Relaxed surfaces of SbLaS2Ba (P4/nmm)

Miller indices refer to the conventional cell with roughly a = 4.3 Å, c = 15.2 Å. A slab's termination, or an adsorbate's site, needn't be the most stable one. Unless it was free, the lattice is the bulk crystal's, which may come from another functional.

A (001) slab (2 Ba, 2 La, 4 S and 2 Sb atoms), relaxed in r2SCAN+rVV10:
10
Lattice="4.2905 0 0 0 4.2905 0 0 0 28.1467" pbc="T T F"
Ba 3.218 3.218 7.938
S 1.073 1.073 8.27
S 3.218 3.218 10.862
La 1.073 1.073 11.31
Sb 3.218 1.073 14.073
Sb 1.073 3.218 14.073
La 3.218 3.218 16.837
S 1.073 1.073 17.285
S 3.218 3.218 19.877
Ba 1.073 1.073 20.209
